Relaxed point defects in InSe (C2/m)

Each is one defect in a periodic cell, named by the atoms that it adds and removes. Nearby atoms may have rearranged, and its site needn't be the most stable one. Unless it was free, the lattice is the bulk crystal's, which may come from another functional.

One interstitial H atom (HIn24Se24, charge +1), loosely relaxed in r2SCAN+rVV10:
49
Lattice="-2.4345 6.1596 -8.8811 -2.4345 -6.1596 -8.8811 -11.75 0 -0.2198" pbc="T T T"
In -6.24 0.052 -17.584
Se -13.189 -0.007 -16.441
H -14.086 0.937 -15.669
Se -9.997 0.046 -14.949
In -11.076 -2.046 -13.653
In -11.112 2.085 -13.603
In -5.18 0.002 -13.455
In -13.845 -2.043 -13.299
In -7.966 -0.052 -13.221
In -13.881 2.116 -13.169
Se -14.934 -4.085 -11.955
Se -9.072 -2.062 -11.863
Se -14.927 0.001 -11.914
Se -9.046 2.088 -11.864
Se -3.21 4.186 -11.697
Se -11.791 4.093 -10.679
Se -11.708 -4.093 -10.638
Se -11.702 -0.012 -10.612
Se -5.821 -2.038 -10.485
Se -5.796 2.06 -10.479
In -9.528 3.624 -9.433
In -12.795 -2.054 -9.255
In -12.797 2.01 -9.224
In -6.889 -4.074 -9.115
In -6.901 0.01 -9.13
In -6.813 4.148 -9.125
In -9.671 -4.038 -8.918
In -9.688 -0.069 -8.846
In -3.818 -2.03 -8.715
In -3.819 2.058 -8.684
Se -10.702 2.083 -7.59
Se -10.789 -2.078 -7.479
Se -4.887 -4.079 -7.343
Se -4.906 0.007 -7.343
Se -4.865 4.149 -7.336
Se -7.583 -2.053 -6.107
Se -7.547 2.082 -6.135
Se -1.665 0.037 -5.997
Se -1.66 4.141 -5.976
Se -1.69 -4.076 -5.908
In -8.635 0.034 -4.778
In -2.764 -1.972 -4.597
In -2.752 2.085 -4.631
In -5.548 -1.998 -4.392
In -11.414 0.042 -4.448
In -5.538 2.071 -4.363
Se -6.628 0.023 -3.005
Se -3.382 0.046 -1.6
In -10.36 0 -0.461

One interstitial H atom (HIn24Se24, charge -1), loosely relaxed in r2SCAN+rVV10:
49
Lattice="-2.4345 6.1596 -8.8811 -2.4345 -6.1596 -8.8811 -11.75 0 -0.2198" pbc="T T T"
In -6.252 -0.067 -17.686
Se -13.225 0.065 -16.434
Se -10.046 0.015 -15.005
Se -4.164 -2.016 -14.842
Se -4.186 2.06 -14.684
In -11.092 -2.059 -13.598
In -11.12 2.052 -13.612
In -5.228 -0.003 -13.383
In -13.88 -2.037 -13.337
In -8.006 0.04 -13.29
In -13.889 2.057 -13.235
Se -14.934 -4.101 -11.968
Se -9.028 -2.012 -11.909
Se -14.928 -0.027 -11.888
Se -9.078 2.058 -11.886
Se -14.936 4.134 -11.881
Se -11.513 -4.101 -10.953
Se -11.78 -0.046 -10.603
Se -11.777 4.16 -10.599
Se -5.887 -2.033 -10.504
Se -5.871 2.049 -10.467
In -12.811 -5.866 -9.304
In -12.813 -2.345 -9.299
In -12.813 2.055 -9.295
In -6.888 -4.109 -9.113
In -6.974 -0.001 -9.11
In -6.972 4.1 -9.119
In -9.677 -4.098 -8.965
In -9.772 -0.015 -8.874
In -9.768 4.131 -8.871
In -3.818 -1.986 -8.794
H -13.196 -4.123 -8.666
In -3.846 2.055 -8.705
Se -10.795 -2.108 -7.549
Se -10.822 2.057 -7.5
Se -4.843 -4.108 -7.422
Se -4.944 0.009 -7.361
Se -4.947 4.1 -7.366
Se -7.615 -2.065 -6.123
Se -7.598 2.054 -6.101
Se -1.727 -0.034 -5.956
In -8.661 0.006 -4.715
In -2.772 2.054 -4.627
In -2.798 -2.047 -4.501
In -5.575 -2.08 -4.41
In -11.45 -0.008 -4.445
In -5.558 2.058 -4.367
Se -6.595 -0.032 -3.027
Se -3.456 -0.02 -1.628
